Relaxed point defects in Al5PSi18C20N4 (P1)

Each is one defect in a periodic cell, named by the atoms that it adds and removes. Nearby atoms may have rearranged, and its site needn't be the most stable one. Unless it was free, the lattice is the bulk crystal's, which may come from another functional.

N in place of one Al atom (Al19C80N17P4Si72, charge -4), loosely relaxed in r2SCAN:
192
Lattice="0.0003 -12.3267 0.0004 10.6796 6.1631 -0.0032 -0.0042 -0.0006 15.1366" pbc="T T T"
Si 7.983 -7.691 0.01
Al 0.011 -6.161 0.002
Si 0.042 -3.074 0.019
Al 0.012 0.008 0.009
Si 5.379 3.083 0.002
C 7.988 -4.614 1.738
C 2.692 -10.768 1.788
C 2.679 -4.622 1.803
C 2.698 -1.568 1.802
C 8.018 1.552 1.822
C 0.013 -9.213 1.861
C 2.685 -7.687 1.853
C 8.038 -7.682 1.902
C 5.346 -3.078 1.881
C 0.006 -3.049 1.908
C 8.015 -1.531 1.883
C 5.358 3.091 1.894
C 0.024 -12.288 1.965
C 5.347 -6.157 1.96
C -0.001 -6.142 1.973
C 5.345 0.004 1.97
Si 1.782 -9.225 2.518
Si 4.459 -7.679 2.515
Si 1.774 -6.165 2.5
Si 7.122 -6.146 2.534
Si 4.475 -4.628 2.501
Si 9.784 -4.588 2.468
Si 7.125 -3.076 2.493
Si 1.795 -3.049 2.513
Si 4.448 -1.53 2.514
Si 9.806 -1.523 2.511
Si 1.815 -0.016 2.471
Si 7.108 0 2.503
Si 4.472 1.541 2.503
Si 9.826 1.565 2.51
Si 7.139 3.123 2.498
Si 9.836 4.701 2.567
N 9.388 -4.45 4.045
N 2.114 -0.185 4.072
N 1.875 -9.103 4.194
N 1.836 -3.134 4.232
N 4.477 -7.704 4.287
N 1.798 -6.133 4.269
N 7.116 -6.134 4.275
N 4.444 -4.605 4.272
N 7.071 -3.03 4.259
N 4.51 -1.56 4.287
N 9.785 -1.492 4.283
N 7.158 0.042 4.275
N 4.493 1.583 4.273
N 9.782 1.608 4.281
N 7.172 3.109 4.265
N 9.843 4.731 4.325
Al 3.514 -9.251 4.968
Al 0.911 -7.754 4.954
Al 6.271 -7.648 4.978
Al 3.569 -6.162 4.976
Al 0.919 -4.566 4.971
Al 6.259 -4.622 4.972
Al 3.537 -3.053 4.978
Al 8.889 -3.04 4.969
Al 6.238 -1.521 4.985
Al 3.608 0.017 4.972
Al 8.931 0.046 4.995
Al 6.257 1.586 4.986
Al 8.97 3.202 5.009
Al 9.308 -5.885 5.15
Al 0.873 -0.935 5.16
N 0.388 -11.531 5.758
C 3.536 -9.272 6.944
C 0.876 -7.734 6.933
C 0.78 -10.96 7.035
C 6.206 -7.721 6.957
C 3.549 -6.18 6.952
C 0.885 -4.646 6.953
C 6.213 -4.63 6.958
C 3.555 -3.094 6.963
C 8.889 -3.103 6.961
C 0.901 -1.59 7.043
C 6.228 -1.543 6.96
C 3.546 -0.015 6.965
C 8.896 -0.005 6.964
C 6.226 1.537 6.957
C 8.899 3.084 6.976
C 8.827 -6.186 7.062
Si 1.726 -9.33 7.482
Si 4.424 -7.733 7.541
Si 1.763 -6.197 7.536
Si 4.438 -4.636 7.548
Si 9.784 -1.565 7.544
Si 4.431 1.525 7.546
Si 7.082 -6.185 7.578
Si 9.729 -4.671 7.642
Si 1.773 -3.108 7.565
Si 7.113 -3.097 7.55
Si 4.437 -1.551 7.553
Si 7.115 -0.006 7.556
Si 9.79 1.537 7.551
Si 7.116 3.082 7.553
Si 9.787 4.628 7.594
Si 1.77 -0.066 7.655
C 1.745 -9.296 9.433
C 4.43 -7.729 9.465
C 1.764 -6.195 9.462
C 7.079 -6.181 9.502
C 4.437 -4.644 9.467
C 9.747 -4.636 9.539
C 1.779 -3.115 9.489
C 7.106 -3.093 9.469
C 4.444 -1.555 9.476
C 9.783 -1.556 9.468
C 7.113 -0.009 9.474
C 4.442 1.525 9.466
C 9.786 1.529 9.468
C 7.111 3.075 9.47
C 9.782 4.609 9.508
C 1.786 -0.039 9.551
Si 2.646 -7.747 10.054
Si 5.313 -6.186 10.094
Si 2.658 -4.652 10.067
Si 7.977 -4.64 10.096
Si -0.003 -3.097 10.09
Si 5.328 -3.1 10.07
Si 10.659 -3.107 10.081
Si 2.669 -1.577 10.108
Si 8.003 -1.556 10.075
Si 5.33 -0.012 10.085
Si 10.669 -0.015 10.081
Si 2.659 1.519 10.074
Si 8.005 1.535 10.067
Si 5.329 3.064 10.073
Si 8 4.615 10.091
Si 10.667 6.151 10.114
C 2.661 -7.726 11.971
C 5.32 -6.179 12.008
C 2.662 -4.641 11.959
C 7.988 -4.629 11.981
C 5.329 -3.097 11.969
C 10.671 -3.092 11.984
C 2.675 -1.567 12.007
C 8.007 -1.55 11.984
C 5.336 -0.006 12.005
C 10.672 -0.004 12.003
C 2.669 1.539 11.967
C 8.008 1.54 11.965
C 5.336 3.069 11.98
C 10.674 3.065 11.989
C 8.005 4.612 11.998
C 10.672 6.157 12.025
Si 0.904 -10.784 12.614
Si 3.559 -9.263 12.588
Si 0.884 -7.724 12.614
Si 6.226 -7.723 12.626
Si 3.53 -6.17 12.593
Si 8.876 -6.159 12.61
Si 0.903 -4.623 12.614
Si 6.224 -4.627 12.601
Si 3.559 -3.116 12.588
Si 8.893 -3.101 12.591
Si 0.886 -1.562 12.628
Si 6.223 -1.565 12.614
Si 3.539 0.002 12.6
Si 8.878 0.004 12.599
Si 6.243 1.541 12.607
Si 8.899 3.068 12.599
C 0.992 -10.719 14.503
C 3.573 -9.294 14.515
C 0.903 -7.764 14.47
C 6.247 -7.773 14.489
C 3.447 -6.116 14.48
C 8.786 -6.108 14.496
C 0.985 -4.56 14.512
C 6.302 -4.568 14.476
C 3.57 -3.159 14.502
C 8.899 -3.135 14.515
C 0.9 -1.608 14.48
C 6.236 -1.615 14.478
C 3.452 0.054 14.487
C 8.787 0.054 14.5
C 6.327 1.599 14.508
C 8.908 3.029 14.534
P 2.664 -10.777 15.108
Si 0.037 -9.239 15.132
Si 2.634 -7.696 15.123
Al 5.338 -6.165 15.133
P 2.661 -4.631 15.106
P 7.967 -4.625 15.086
Si 5.365 -3.096 15.129
Si 2.64 -1.56 15.1
Si 7.967 -1.544 15.125
Al 5.339 -0.005 15.133
P 7.998 1.544 15.111

N in place of one Al atom (Al19C80N17P4Si72, charge +1, atomic moments summing to 0.6 μB), loosely relaxed in r2SCAN:
192
Lattice="0.0003 -12.3267 0.0004 10.6796 6.1631 -0.0032 -0.0042 -0.0006 15.1366" pbc="T T T"
Si 10.677 -3.16 0.015
Si 5.372 -3.075 -0.002
Si 0 -2.993 0.023
Si 2.673 -1.517 0.025
Al 5.378 -0.002 0.004
P 2.691 1.499 0.015
Si 5.365 3.064 -0.002
N 0.366 0.006 0.134
C 0.102 -0.001 1.677
C 2.674 -4.621 1.829
C 8.012 -4.63 1.806
C 2.706 1.54 1.845
C 8.021 1.542 1.825
C 0.011 -9.243 1.896
C 2.675 -7.706 1.894
C 8.012 -7.697 1.872
C 0.011 -3.08 1.898
C 5.351 -3.085 1.897
C 2.708 -1.549 1.906
C 8.023 -1.541 1.888
C 5.347 3.082 1.899
C 0.009 -6.164 1.965
C 5.334 -6.165 1.971
C 5.357 -0.003 1.985
Si 9.821 -4.634 2.409
Si 9.806 4.634 2.422
Si 1.788 -9.234 2.495
Si 4.459 -7.695 2.516
Si 1.768 -6.173 2.504
Si 7.099 -6.173 2.491
Si 4.473 -4.631 2.506
Si 1.789 -3.072 2.497
Si 7.128 -3.072 2.485
Si 4.486 -1.535 2.529
Si 9.804 -1.527 2.507
Si 1.827 -0.014 2.481
Si 7.12 -0.01 2.507
Si 4.499 1.532 2.52
Si 9.816 1.529 2.497
Si 7.125 3.095 2.485
N 9.806 -4.656 4.192
N 1.795 0.009 4.244
N 9.819 4.658 4.207
N 1.793 -9.252 4.262
N 4.45 -7.713 4.293
N 1.805 -6.153 4.278
N 7.14 -6.153 4.265
N 4.437 -4.609 4.28
N 1.792 -3.088 4.263
N 7.137 -3.095 4.255
N 4.46 -1.551 4.302
N 9.8 -1.553 4.285
N 7.155 0.01 4.281
N 4.448 1.554 4.29
N 9.786 1.557 4.272
N 7.136 3.082 4.255
Al 0.895 -10.788 4.979
Al 3.565 -9.242 5.019
Al 0.902 -7.701 5
Al 6.236 -7.699 4.993
Al 3.572 -6.162 5.013
Al 8.911 -6.162 4.975
Al 0.895 -4.621 5.003
Al 6.229 -4.623 4.993
Al 3.565 -3.079 5.02
Al 8.916 -3.096 4.978
Al 0.902 -1.535 4.979
Al 6.249 -1.539 5.003
Al 3.577 0.002 5.009
Al 8.919 0.002 5.014
Al 6.242 1.544 5.005
Al 8.915 3.103 4.979
C 0.888 -10.783 6.947
C 8.901 -6.158 6.944
C 8.903 -3.082 6.948
C 0.889 -1.535 6.947
C 8.903 3.092 6.95
C 3.557 -9.241 6.977
C 0.895 -7.701 6.963
C 6.23 -7.7 6.954
C 3.561 -6.159 6.971
C 0.893 -4.617 6.966
C 6.228 -4.617 6.955
C 3.557 -3.076 6.977
C 6.231 -1.535 6.964
C 3.556 0.004 6.969
C 8.906 0.005 6.977
C 6.229 1.545 6.967
Si 1.777 -9.244 7.57
Si 4.45 -7.7 7.572
Si 1.781 -6.161 7.573
Si 7.118 -6.161 7.558
Si 4.45 -4.62 7.571
Si 9.789 -4.622 7.556
Si 1.777 -3.074 7.57
Si 7.119 -3.078 7.56
Si 4.448 -1.536 7.576
Si 9.795 -1.541 7.57
Si 1.776 0.003 7.565
Si 7.12 0.003 7.573
Si 4.446 1.543 7.575
Si 9.795 1.548 7.57
Si 7.119 3.088 7.561
Si 9.789 4.629 7.558
C 1.773 -9.245 9.48
C 4.447 -7.702 9.48
C 1.776 -6.162 9.483
C 7.111 -6.161 9.469
C 4.447 -4.619 9.474
C 9.782 -4.621 9.463
C 1.772 -3.072 9.481
C 7.114 -3.074 9.467
C 4.44 -1.533 9.49
C 9.793 -1.543 9.488
C 1.765 0.001 9.482
C 7.115 0.003 9.483
C 4.44 1.538 9.484
C 9.793 1.55 9.486
C 7.113 3.084 9.468
C 9.782 4.628 9.47
Si 2.655 -10.787 10.088
Si -0.003 -9.258 10.095
Si 2.668 -7.705 10.088
Si 8 -7.703 10.079
Si 0 -6.16 10.105
Si 5.331 -6.16 10.093
Si 10.662 -6.159 10.081
Si 2.667 -4.617 10.075
Si 7.999 -4.618 10.066
Si -0.004 -3.065 10.098
Si 5.332 -3.079 10.083
Si 2.657 -1.536 10.1
Si 8.008 -1.54 10.087
Si 5.335 0.003 10.102
Si 8.007 1.547 10.076
Si 5.331 3.079 10.084
C 2.643 -10.793 12.004
C 2.665 -7.712 11.998
C 7.991 -7.708 11.988
C 0.002 -6.157 12.033
C 5.321 -6.159 12.012
C 10.638 -6.157 12.002
C 2.661 -4.61 11.97
C 7.99 -4.611 11.959
C 5.323 -3.077 11.987
C 10.673 -3.11 12.016
C 2.647 -1.53 12.033
C 8.011 -1.541 11.996
C 5.335 0.003 12.02
C 8.008 1.55 11.971
C 5.321 3.07 11.989
C 10.675 3.112 12.025
Si 0.868 -10.834 12.636
Si 3.545 -9.262 12.596
Si 0.886 -7.733 12.624
Si 6.207 -7.718 12.614
Si 3.524 -6.15 12.601
Si 8.852 -6.149 12.59
Si 0.903 -4.592 12.613
Si 6.226 -4.611 12.599
Si 3.548 -3.086 12.594
Si 8.886 -3.095 12.592
Si 6.228 -1.553 12.622
Si 3.548 0.013 12.618
Si 8.879 0.015 12.603
Si 6.243 1.549 12.61
Si 8.886 3.082 12.596
Si 0.855 -1.483 12.659
C 3.531 -9.321 14.538
C 0.889 -7.85 14.493
C 6.201 -7.777 14.481
C 3.406 -6.107 14.507
C 8.65 -6.116 14.453
C 6.294 -4.563 14.503
C 0.976 -4.471 14.516
C 8.888 -3.153 14.531
C 3.545 -3.122 14.538
C 6.247 -1.612 14.489
C 3.483 0.047 14.526
C 8.791 0.057 14.505
C 6.332 1.601 14.514
C 8.89 3.045 14.534
C 0.834 -1.327 14.642
C 0.901 -10.994 14.658
Si 2.615 -7.718 15.133
Si 7.935 -7.707 15.116
Al 0.007 -6.162 15.116
Al 5.313 -6.166 15.124
P 2.645 -4.605 15.117
P 7.964 -4.622 15.099
Si 7.975 -1.54 15.123
P 8 1.544 15.11

N in place of one Al atom (Al19C80N17P4Si72, charge -1, atomic moments summing to 0.6 μB), loosely relaxed in r2SCAN:
192
Lattice="0.0003 -12.3267 0.0004 10.6796 6.1631 -0.0032 -0.0042 -0.0006 15.1366" pbc="T T T"
Si 0.025 -9.252 0.008
Al 10.676 -6.164 0.005
Al 5.334 -0.003 -0.001
Si 5.363 3.074 0.001
C 2.648 -10.788 1.829
C 2.661 -4.624 1.814
C 7.993 -4.625 1.795
C 7.998 1.538 1.822
C 5.324 -9.251 1.898
C 2.668 -7.692 1.854
C 8 -7.708 1.887
C 5.328 -3.083 1.888
C 10.664 -3.084 1.888
C 2.666 -1.553 1.859
C 8 -1.54 1.886
C 10.668 3.079 1.892
C 5.325 -6.168 1.967
C 10.661 -6.166 1.968
C 5.32 0 1.977
C 10.666 -0.003 1.97
Si 1.756 -9.22 2.508
Si 4.435 -7.696 2.516
Si 1.756 -6.177 2.496
Si 7.093 -6.17 2.496
Si 4.459 -4.634 2.495
Si 9.795 -4.634 2.544
Si 1.769 -3.069 2.487
Si 7.106 -3.078 2.485
Si 4.435 -1.532 2.516
Si 9.788 -1.54 2.512
Si 1.74 -0.022 2.527
Si 7.085 -0.013 2.497
Si 4.437 1.529 2.511
Si 9.799 1.529 2.499
Si 7.1 3.092 2.487
Si 9.788 4.639 2.513
N 1.851 -9.031 4.187
N 9.588 -4.611 4.223
N 1.869 -0.211 4.211
N 4.448 -7.717 4.294
N 7.11 -6.174 4.271
N 1.785 -6.124 4.272
N 4.425 -4.613 4.273
N 1.769 -3.119 4.258
N 7.094 -3.072 4.255
N 4.45 -1.553 4.294
N 9.764 -1.536 4.29
N 7.123 0.016 4.275
N 4.406 1.551 4.288
N 9.755 1.551 4.277
N 7.109 3.065 4.259
N 9.766 4.599 4.291
Al 3.472 -9.264 4.997
Al 0.883 -7.712 4.966
Al 6.217 -7.705 4.978
Al 3.554 -6.173 4.984
Al 8.923 -6.131 4.964
Al 0.876 -4.623 4.979
Al 6.227 -4.624 4.971
Al 3.544 -3.073 4.988
Al 8.911 -3.108 4.968
Al 0.883 -1.531 4.97
Al 6.218 -1.539 4.977
Al 3.494 0.015 4.999
Al 8.891 -0.002 4.994
Al 6.194 1.54 4.984
Al 8.882 3.085 4.998
N 1.423 -10.783 5.771
C 8.899 -6.174 6.949
C 6.231 -4.621 6.948
C 0.905 -10.797 6.963
C 3.584 -9.234 6.979
C 0.892 -7.707 6.958
C 6.24 -7.704 6.952
C 3.563 -6.163 6.959
C 0.886 -4.621 6.955
C 3.561 -3.081 6.962
C 8.896 -3.068 6.95
C 0.892 -1.537 6.961
C 6.239 -1.54 6.952
C 3.587 -0.011 6.98
C 8.903 0.002 6.963
C 6.233 1.542 6.956
C 8.901 3.082 6.966
Si 9.711 -4.623 7.546
Si 1.863 -9.145 7.618
Si 4.469 -7.693 7.565
Si 1.785 -6.157 7.562
Si 7.117 -6.165 7.553
Si 4.453 -4.624 7.556
Si 1.786 -3.089 7.563
Si 7.116 -3.08 7.552
Si 4.47 -1.552 7.565
Si 9.789 -1.539 7.563
Si 1.864 -0.1 7.623
Si 7.122 -0.001 7.559
Si 4.462 1.54 7.572
Si 9.789 1.54 7.562
Si 7.121 3.083 7.559
Si 9.789 4.622 7.563
C 9.805 -4.625 9.444
C 1.781 -9.246 9.486
C 4.458 -7.701 9.477
C 1.78 -6.165 9.474
C 7.121 -6.165 9.467
C 4.455 -4.625 9.465
C 1.78 -3.082 9.47
C 7.121 -3.081 9.462
C 4.458 -1.545 9.477
C 9.792 -1.54 9.472
C 1.783 -0.004 9.495
C 7.12 -0.002 9.472
C 4.457 1.538 9.476
C 9.792 1.538 9.467
C 7.12 3.082 9.467
C 9.792 4.622 9.472
Si 2.683 -7.693 10.097
Si -0.001 -6.162 10.096
Si 5.343 -6.161 10.094
Si 2.674 -4.623 10.071
Si 8.01 -4.622 10.064
Si -0.001 -3.087 10.085
Si 5.343 -3.089 10.083
Si 10.672 -3.081 10.082
Si 2.684 -1.559 10.099
Si 8.011 -1.543 10.083
Si 5.344 -0.003 10.099
Si 2.684 1.54 10.087
Si 8.01 1.541 10.072
Si 5.343 3.08 10.087
Si 8.011 4.62 10.082
Si 10.674 6.158 10.094
C -0.003 -12.325 12.006
C 2.669 -10.783 11.968
C 2.673 -7.709 11.993
C -0.004 -6.162 12.009
C 5.339 -6.162 12.005
C 2.669 -4.62 11.959
C 8.013 -4.621 11.954
C 5.338 -3.089 11.978
C 10.675 -3.09 11.976
C 2.673 -1.546 11.995
C 8.011 -1.545 11.987
C 5.337 0 12.012
C 8.008 1.543 11.964
C 5.336 3.075 11.984
C 10.675 3.075 11.979
C 8.01 4.618 11.987
Si 0.903 -10.78 12.615
Si 3.561 -9.258 12.599
Si 0.885 -7.719 12.622
Si 6.227 -7.719 12.622
Si 8.879 -6.154 12.601
Si 3.543 -6.149 12.599
Si 0.905 -4.617 12.608
Si 6.245 -4.617 12.604
Si 3.562 -3.098 12.592
Si 8.898 -3.094 12.592
Si 0.885 -1.556 12.623
Si 6.227 -1.557 12.622
Si 3.541 0.011 12.609
Si 8.879 0.009 12.601
Si 6.244 1.546 12.611
Si 8.898 3.07 12.591
C 0.976 -10.728 14.508
C 3.556 -9.304 14.528
C 0.891 -7.777 14.48
C 6.231 -7.778 14.485
C 3.443 -6.107 14.488
C 8.778 -6.112 14.494
C 0.979 -4.565 14.507
C 6.316 -4.565 14.495
C 3.559 -3.142 14.518
C 8.895 -3.138 14.522
C 0.89 -1.611 14.481
C 6.231 -1.611 14.484
C 3.439 0.054 14.501
C 8.78 0.053 14.499
C 6.318 1.597 14.51
C 8.896 3.024 14.526
P 2.641 -10.789 15.122
Si 2.623 -7.699 15.117
Si 7.96 -7.703 15.125
Al -0.003 -6.169 15.132
Al 5.333 -6.166 15.128
P 2.65 -4.626 15.102
P 7.981 -4.626 15.105
Si 0.024 -3.087 15.135
Si 5.362 -3.09 15.129
Si 2.622 -1.545 15.119
Si 7.961 -1.543 15.125
P 7.986 1.537 15.108

N in place of one Al atom (Al19C80N17P4Si72, charge -3, atomic moments summing to 0.7 μB), loosely relaxed in r2SCAN:
192
Lattice="0.0003 -12.3267 0.0004 10.6796 6.1631 -0.0032 -0.0042 -0.0006 15.1366" pbc="T T T"
Al 0.013 -12.316 0.006
Si 7.981 -7.69 0.004
Al 0.012 -6.159 -0.001
Al 5.348 -6.16 0
Si 0.041 -3.073 0.015
Si 5.378 3.085 0
C 2.689 -10.763 1.792
C 2.677 -4.609 1.816
C 7.998 -4.609 1.756
C 2.693 -1.55 1.824
C 8.018 1.555 1.823
C 0.015 -9.212 1.862
C 5.355 -9.23 1.894
C 2.686 -7.68 1.857
C 8.034 -7.681 1.899
C 0.006 -3.051 1.907
C 5.345 -3.074 1.884
C 8.017 -1.528 1.884
C 0.02 -12.291 1.964
C 5.354 -6.15 1.973
C 0.001 -6.141 1.972
C 5.344 0.009 1.97
Si 1.783 -9.218 2.519
Si 4.461 -7.675 2.516
Si 1.774 -6.159 2.501
Si 7.131 -6.143 2.53
Si 4.475 -4.621 2.504
Si 9.798 -4.587 2.477
Si 7.125 -3.069 2.49
Si 1.788 -3.035 2.518
Si 4.45 -1.523 2.513
Si 9.807 -1.52 2.509
Si 1.804 0.002 2.483
Si 7.108 0.002 2.501
Si 4.47 1.546 2.501
Si 9.823 1.562 2.508
Si 7.134 3.121 2.495
Si 9.828 4.691 2.551
N 9.478 -4.465 4.088
N 2.047 -0.108 4.117
N 1.869 -9.102 4.203
N 4.481 -7.695 4.29
N 1.798 -6.116 4.272
N 7.161 -6.131 4.291
N 4.441 -4.597 4.278
N 1.801 -3.068 4.263
N 7.084 -3.037 4.258
N 4.494 -1.549 4.288
N 9.785 -1.493 4.283
N 7.154 0.039 4.275
N 4.487 1.583 4.272
N 9.78 1.602 4.281
N 7.162 3.106 4.264
N 9.825 4.701 4.317
Al 3.519 -9.245 4.965
Al 0.91 -7.739 4.953
Al 6.27 -7.655 4.981
Al 3.568 -6.158 4.982
Al 0.91 -4.561 4.978
Al 6.255 -4.614 4.978
Al 3.54 -3.047 4.989
Al 8.899 -3.043 4.968
Al 6.237 -1.521 4.983
Al 3.593 0.027 4.972
Al 8.927 0.041 4.994
Al 6.25 1.58 4.984
Al 8.95 3.175 5.007
Al 9.179 -5.953 5.088
Al 0.89 -1.111 5.105
N 0.36 -11.615 5.815
C 3.535 -9.276 6.943
C 0.874 -7.736 6.933
C 0.797 -10.954 6.999
C 6.207 -7.723 6.957
C 3.549 -6.182 6.955
C 8.84 -6.188 7.046
C 0.885 -4.648 6.956
C 6.215 -4.635 6.96
C 3.554 -3.098 6.968
C 8.884 -3.096 6.959
C 0.899 -1.594 7.04
C 6.229 -1.547 6.957
C 3.56 -0.021 6.963
C 8.895 -0.005 6.963
C 6.227 1.534 6.955
C 8.896 3.077 6.974
Si 1.733 -9.317 7.473
Si 4.425 -7.735 7.543
Si 1.765 -6.198 7.54
Si 9.783 -1.56 7.546
Si 4.438 1.524 7.548
Si 7.085 -6.188 7.577
Si 4.439 -4.641 7.553
Si 9.712 -4.649 7.628
Si 1.775 -3.117 7.573
Si 7.109 -3.096 7.552
Si 4.446 -1.558 7.556
Si 1.804 -0.08 7.641
Si 7.115 -0.009 7.556
Si 9.789 1.533 7.555
Si 7.113 3.078 7.555
Si 9.783 4.615 7.595
C 1.745 -9.3 9.417
C 4.433 -7.728 9.462
C 1.766 -6.194 9.462
C 7.087 -6.182 9.495
C 4.44 -4.645 9.468
C 9.759 -4.642 9.52
C 1.778 -3.114 9.488
C 7.107 -3.095 9.467
C 4.446 -1.557 9.475
C 9.782 -1.556 9.466
C 1.782 -0.038 9.533
C 7.112 -0.012 9.472
C 4.444 1.523 9.463
C 9.786 1.527 9.468
C 7.111 3.072 9.469
C 9.782 4.606 9.504
Si 2.649 -7.745 10.05
Si 5.317 -6.187 10.094
Si 2.66 -4.651 10.07
Si 7.982 -4.641 10.09
Si 5.328 -3.102 10.075
Si 10.661 -3.105 10.075
Si 2.671 -1.577 10.106
Si 8.003 -1.556 10.075
Si 5.332 -0.014 10.087
Si 10.67 -0.016 10.082
Si 2.662 1.519 10.067
Si 8.005 1.532 10.068
Si 5.329 3.064 10.073
Si 10.675 3.063 10.089
Si 7.999 4.61 10.091
Si 10.669 6.145 10.113
C 2.663 -7.725 11.966
C 5.325 -6.176 12.007
C 2.665 -4.637 11.961
C 7.995 -4.628 11.974
C 5.331 -3.097 11.972
C 10.674 -3.093 11.977
C 2.675 -1.562 12.004
C 8.009 -1.55 11.983
C 5.336 -0.006 12.005
C 10.674 -0.005 12.002
C 2.669 1.54 11.96
C 8.008 1.539 11.964
C 5.336 3.07 11.978
C 10.675 3.066 11.989
C 8.007 4.612 11.996
C 10.674 6.158 12.021
Si 0.906 -10.782 12.612
Si 3.559 -9.261 12.586
Si 0.887 -7.724 12.613
Si 6.226 -7.723 12.624
Si 3.533 -6.167 12.594
Si 8.877 -6.159 12.608
Si 0.904 -4.622 12.614
Si 6.23 -4.626 12.604
Si 3.559 -3.111 12.59
Si 8.896 -3.098 12.588
Si 0.887 -1.562 12.628
Si 6.225 -1.564 12.615
Si 3.54 0.005 12.6
Si 8.88 0.005 12.598
Si 6.244 1.542 12.607
Si 8.899 3.067 12.597
C 0.993 -10.716 14.501
C 3.572 -9.29 14.514
C 0.905 -7.762 14.469
C 6.246 -7.77 14.488
C 3.45 -6.109 14.487
C 8.788 -6.105 14.495
C 0.987 -4.557 14.512
C 6.311 -4.563 14.484
C 3.569 -3.147 14.509
C 8.902 -3.132 14.515
C 0.9 -1.605 14.482
C 6.238 -1.61 14.478
C 3.451 0.059 14.489
C 8.788 0.057 14.498
C 6.328 1.603 14.507
C 8.907 3.031 14.533
P 2.664 -10.774 15.107
Si 0.038 -9.236 15.131
Si 2.634 -7.693 15.122
P 2.66 -4.622 15.109
P 7.976 -4.621 15.092
Si 5.368 -3.089 15.13
Si 2.637 -1.548 15.109
Si 7.969 -1.539 15.125
Al 5.34 0 15.132
P 7.998 1.545 15.111
